Relaxed structures: Im-3m Ta(100) on I41/a BaAu2O4(100)

6 cells of Ta(100) on 1 of BaAu2O4(100), with [001] along [010]; the film is strained by +4.1% and −2.5% in the plane and −0.8% along its normal. The learned potential PET-MAD placed the film on the substrate, for up to three pairs of terminations. DFT then relaxed up to 6 Å on each side of the interface, with the rest of the substrate held and the rest of the film rigid, and the same atoms of each slab alone.

The interface (24 Au, 12 Ba, 48 O and 42 Ta atoms), relaxed in r2SCAN+rVV10:
126
Lattice="6.4257 0 0 0 10.2838 0 0 0 43.2" pbc="T T F"
O 5.114 4.581 6.519
O 4.985 7.462 6.579
O 1.276 4.585 6.718
Au 6.399 6.024 6.676
O 1.468 7.353 6.923
Ba 0.039 2.797 7.88
Ba 3.25 5.447 7.87
Au 1.486 8.953 8.037
Au 4.605 8.67 8.053
O 1.506 0.543 8.822
O 4.76 7.201 9.414
O 2.24 3.084 9.54
Au 3.197 1.329 9.573
O 5.594 4.653 9.649
O 4.191 9.871 9.646
Au 0.085 6.41 9.828
O 0.965 8.213 9.889
O 4.912 2.128 10.279
O 1.821 5.617 10.38
Ba 6.399 0.077 11.203
Au 1.644 3.854 11.295
Au 4.827 3.856 11.299
Ba 3.196 7.759 11.382
O 1.493 2.091 12.251
O 4.706 5.622 12.251
O 5.478 8.193 12.797
O 2.265 9.804 12.797
Au 3.213 1.286 12.91
Au 0 6.427 12.91
O 4.16 3.051 13.024
O 0.948 4.662 13.024
O 4.933 0.48 13.569
O 1.72 7.233 13.569
Ba 0 2.571 14.517
Ba 3.213 5.142 14.517
Au 1.606 8.998 14.517
Au 4.819 8.998 14.517
O 1.493 0.48 15.464
O 4.706 7.233 15.464
O 2.265 3.051 16.01
O 5.478 4.662 16.01
Au 3.213 1.286 16.123
Au 0 6.427 16.123
O 0.948 8.193 16.237
O 4.16 9.804 16.237
O 4.933 2.091 16.782
O 1.72 5.622 16.782
Ba 0 0 17.73
Au 1.606 3.856 17.73
Au 4.819 3.856 17.73
Ba 3.213 7.713 17.73
O 1.493 2.091 18.677
O 4.706 5.622 18.677
O 5.478 8.193 19.222
O 2.265 9.804 19.222
Au 3.213 1.286 19.336
Au 0 6.427 19.336
O 4.16 3.051 19.45
O 0.948 4.662 19.45
O 4.933 0.48 19.995
O 1.72 7.233 19.995
Ba 0.006 2.696 20.915
Au 1.593 9.002 20.904
Au 4.771 8.99 20.92
Ba 3.188 5.022 20.981
O 1.497 0.515 21.769
O 4.602 7.209 21.789
O 5.424 4.676 22.46
Au 6.35 6.437 22.454
O 0.829 8.253 22.61
O 4.162 9.743 22.721
O 2.011 2.859 22.753
Au 3.039 1.184 22.851
O 1.605 5.587 23.011
Ba 3.038 7.502 23.841
Ba 6.323 0.162 23.852
O 4.379 1.964 24.298
Au 1.213 3.84 24.486
Au 5.04 4.843 24.657
O 0.99 7.116 25.586
Au 2.683 0.195 25.831
Ta 4.136 2.691 26.035
O 5.812 9.657 26.454
O 2.733 4.092 26.743
Ta 1.08 5.518 26.747
Ta 1.312 2.494 26.843
Ta 0.975 8.51 26.904
O 5.761 2.009 27.002
Ta 4.238 5.509 27.126
Ta 4.28 8.647 27.243
Ta 5.924 0.469 28.444
Ta 2.602 0.375 28.595
Ta 5.873 3.721 28.568
Ta 5.896 7.091 28.749
Ta 2.71 3.761 28.84
Ta 2.616 7.119 28.762
Ta 4.258 8.939 30.248
Ta 1.062 2.025 30.273
Ta 4.286 1.991 30.318
Ta 4.282 5.434 30.335
Ta 1.052 8.926 30.277
Ta 1.043 5.439 30.351
Ta 2.663 0.323 31.927
Ta 5.876 0.323 31.927
Ta 2.663 3.751 31.927
Ta 5.876 3.751 31.927
Ta 2.663 7.179 31.927
Ta 5.876 7.179 31.927
Ta 1.056 2.036 33.581
Ta 4.269 2.036 33.581
Ta 1.056 5.464 33.581
Ta 4.269 5.464 33.581
Ta 1.056 8.892 33.581
Ta 4.269 8.892 33.581
Ta 2.66 0.321 35.245
Ta 5.873 0.321 35.245
Ta 2.66 3.749 35.245
Ta 5.873 3.749 35.245
Ta 2.66 7.177 35.245
Ta 5.873 7.177 35.245
Ta 1.052 2.036 36.67
Ta 4.265 2.036 36.67
Ta 1.052 5.464 36.67
Ta 4.265 5.464 36.67
Ta 1.052 8.892 36.67
Ta 4.265 8.892 36.67

The slab of I41/a BaAu2O4(100) alone (24 Au, 12 Ba and 48 O atoms), relaxed in r2SCAN+rVV10:
84
Lattice="6.4257 0 0 0 10.2838 0 0 0 33.6" pbc="T T F"
O 5.114 4.581 7.199
O 4.985 7.462 7.258
O 1.276 4.585 7.398
Au 6.399 6.024 7.356
O 1.468 7.353 7.603
Ba 3.25 5.447 8.55
Ba 0.039 2.797 8.56
Au 4.605 8.67 8.733
Au 1.486 8.953 8.717
O 1.506 0.543 9.502
O 4.76 7.201 10.094
O 2.24 3.084 10.219
Au 3.197 1.329 10.252
O 5.594 4.653 10.328
O 4.191 9.871 10.326
Au 0.085 6.41 10.508
O 0.965 8.213 10.569
O 4.912 2.128 10.959
O 1.821 5.617 11.059
Ba 6.399 0.077 11.883
Au 1.644 3.854 11.974
Au 4.827 3.856 11.979
Ba 3.196 7.759 12.061
O 1.493 2.091 12.931
O 4.706 5.622 12.931
O 5.478 8.193 13.477
O 2.265 9.804 13.477
Au 3.213 1.286 13.59
Au 0 6.427 13.59
O 4.16 3.051 13.704
O 0.948 4.662 13.704
O 4.933 0.48 14.249
O 1.72 7.233 14.249
Ba 0 2.571 15.197
Ba 3.213 5.142 15.197
Au 1.606 8.998 15.197
Au 4.819 8.998 15.197
O 1.493 0.48 16.144
O 4.706 7.233 16.144
O 2.265 3.051 16.689
O 5.478 4.662 16.689
Au 3.213 1.286 16.803
Au 0 6.427 16.803
O 0.948 8.193 16.917
O 4.16 9.804 16.917
O 4.933 2.091 17.462
O 1.72 5.622 17.462
Ba 0 0 18.41
Au 1.606 3.856 18.41
Au 4.819 3.856 18.41
Ba 3.213 7.713 18.41
O 1.493 2.091 19.357
O 4.706 5.622 19.357
O 5.478 8.193 19.902
O 2.265 9.804 19.902
Au 3.213 1.286 20.016
Au 0 6.427 20.016
O 4.16 3.051 20.13
O 0.948 4.662 20.13
O 4.933 0.48 20.675
O 1.72 7.233 20.675
Ba 0.021 2.628 21.51
Au 1.583 8.991 21.627
Au 4.825 9 21.629
Ba 3.249 5.214 21.692
O 1.418 0.474 22.54
O 4.74 7.278 22.667
O 2.236 3.058 23.004
Au 3.142 1.278 23.1
O 5.437 4.731 23.284
Au 0.024 6.451 23.349
O 4.086 9.816 23.286
O 0.983 8.21 23.379
O 4.888 2.097 23.477
O 1.728 5.64 24.052
Au 4.998 3.535 24.87
Au 1.76 3.775 24.872
Ba 6.395 0.314 24.96
Ba 3.165 7.892 24.983
O 1.749 2.211 26.025
Au 3.221 0.872 26.237
O 1.93 9.715 26.171
O 4.641 2.29 26.317
O 4.51 9.723 26.325

The strained slab of Im-3m Ta(100) alone (42 Ta atoms), relaxed in r2SCAN+rVV10:
42
Lattice="6.4257 0 0 0 10.2838 0 0 0 23.04" pbc="T T F"
Ta 1.043 2.075 6.796
Ta 4.257 2.075 6.796
Ta 1.044 5.504 6.797
Ta 4.256 5.504 6.797
Ta 1.044 8.932 6.796
Ta 4.256 8.932 6.796
Ta 2.651 0.362 8.211
Ta 5.864 0.362 8.212
Ta 2.651 3.79 8.211
Ta 5.864 3.79 8.211
Ta 2.651 7.218 8.211
Ta 5.864 7.217 8.211
Ta 1.046 2.076 9.852
Ta 4.258 2.076 9.852
Ta 1.046 5.503 9.852
Ta 4.258 5.503 9.852
Ta 1.046 8.931 9.852
Ta 4.258 8.931 9.852
Ta 2.653 0.362 11.518
Ta 5.865 0.362 11.518
Ta 2.653 3.789 11.518
Ta 5.865 3.789 11.518
Ta 2.653 7.218 11.518
Ta 5.865 7.218 11.518
Ta 1.046 2.075 13.172
Ta 4.258 2.075 13.172
Ta 1.046 5.503 13.172
Ta 4.258 5.503 13.172
Ta 1.046 8.931 13.172
Ta 4.258 8.931 13.172
Ta 2.649 0.36 14.836
Ta 5.862 0.36 14.836
Ta 2.649 3.788 14.836
Ta 5.862 3.788 14.836
Ta 2.649 7.215 14.836
Ta 5.862 7.215 14.836
Ta 1.041 2.075 16.261
Ta 4.254 2.075 16.261
Ta 1.041 5.503 16.261
Ta 4.254 5.503 16.261
Ta 1.041 8.931 16.261
Ta 4.254 8.931 16.261

The interface (24 Au, 12 Ba, 48 O and 42 Ta atoms), relaxed in r2SCAN+rVV10:
126
Lattice="6.4257 0 0 0 10.2838 0 0 0 44.8" pbc="T T F"
O 5.466 8.144 7.226
Au 0.123 6.53 7.424
O 0.798 4.708 7.536
O 1.872 7.398 7.792
O 4.958 0.524 8.181
Ba 0.012 2.449 8.7
Ba 3.092 5.227 8.764
Au 1.688 9.019 8.891
Au 4.797 9.006 8.877
O 1.546 0.518 9.756
O 4.62 7.167 9.759
O 2.274 3.069 10.264
O 5.418 4.618 10.258
Au 3.247 1.309 10.416
Au 6.345 6.384 10.413
O 0.832 8.162 10.584
O 4.11 9.798 10.603
O 4.973 2.109 11.046
O 1.681 5.608 11.033
Ba 6.414 0.02 12.003
Au 1.599 3.852 11.995
Au 4.821 3.851 12.005
Ba 3.202 7.702 12.027
O 1.493 2.091 12.959
O 4.706 5.622 12.959
O 5.478 8.193 13.504
O 2.265 9.804 13.504
Au 3.213 1.286 13.617
Au 0 6.427 13.617
O 4.16 3.051 13.731
O 0.948 4.662 13.731
O 4.933 0.48 14.276
O 1.72 7.233 14.276
Ba 0 2.571 15.224
Ba 3.213 5.142 15.224
Au 1.606 8.998 15.224
Au 4.819 8.998 15.224
O 1.493 0.48 16.171
O 4.706 7.233 16.171
O 2.265 3.051 16.717
O 5.478 4.662 16.717
Au 3.213 1.286 16.83
Au 0 6.427 16.83
O 0.948 8.193 16.944
O 4.16 9.804 16.944
O 4.933 2.091 17.489
O 1.72 5.622 17.489
Ba 0 0 18.437
Au 1.606 3.856 18.437
Au 4.819 3.856 18.437
Ba 3.213 7.713 18.437
O 1.493 2.091 19.384
O 4.706 5.622 19.384
O 5.478 8.193 19.93
O 2.265 9.804 19.93
Au 3.213 1.286 20.043
Au 0 6.427 20.043
O 4.16 3.051 20.157
O 0.948 4.662 20.157
O 4.933 0.48 20.702
O 1.72 7.233 20.702
Ba 0.058 2.632 21.579
Au 4.83 9.003 21.635
Ba 3.165 5.051 21.672
Au 1.603 8.991 21.65
O 4.774 7.224 22.54
O 1.426 0.469 22.579
Au 3.133 1.297 23.194
O 2.196 3.032 23.163
O 5.392 4.794 23.205
O 4.107 9.778 23.349
Au 0.013 6.476 23.388
O 1.032 8.207 23.431
O 4.891 2.137 23.589
O 1.633 5.696 24.29
Ba 6.318 0.201 24.66
Ba 3.337 7.515 24.677
Au 4.864 3.715 24.78
Au 1.501 3.994 25.354
O 4.698 5.351 26.023
O 1.284 2.072 26.054
O 4.516 2.363 26.212
Au 2.921 0.038 26.602
O 6.091 8.627 26.575
Ta 1.294 2.134 27.937
Ta 4.599 5.371 27.896
Ta 1.143 8.629 27.891
Ta 4.573 2.041 28.027
Ta 1.311 5.269 27.977
Ta 4.691 8.741 27.97
Ta 2.93 7.048 29.5
Ta 2.903 0.23 29.551
Ta 6.178 0.215 29.562
Ta 2.94 3.712 29.604
Ta 6.149 3.709 29.623
Ta 6.162 7.033 29.616
Ta 1.351 1.927 31.227
Ta 4.529 1.927 31.229
Ta 1.354 5.389 31.218
Ta 4.53 5.386 31.234
Ta 1.358 8.798 31.187
Ta 4.52 8.812 31.192
Ta 2.944 0.235 32.859
Ta 6.157 0.235 32.859
Ta 2.944 3.663 32.859
Ta 6.157 3.663 32.859
Ta 2.944 7.091 32.859
Ta 6.157 7.091 32.859
Ta 1.337 1.948 34.513
Ta 4.55 1.948 34.513
Ta 1.337 5.376 34.513
Ta 4.55 5.376 34.513
Ta 1.337 8.804 34.513
Ta 4.55 8.804 34.513
Ta 2.941 0.233 36.176
Ta 6.153 0.233 36.176
Ta 2.941 3.661 36.176
Ta 6.153 3.661 36.176
Ta 2.941 7.089 36.176
Ta 6.153 7.089 36.176
Ta 1.332 1.948 37.602
Ta 4.545 1.948 37.602
Ta 1.332 5.376 37.602
Ta 4.545 5.376 37.602
Ta 1.332 8.804 37.602
Ta 4.545 8.804 37.602
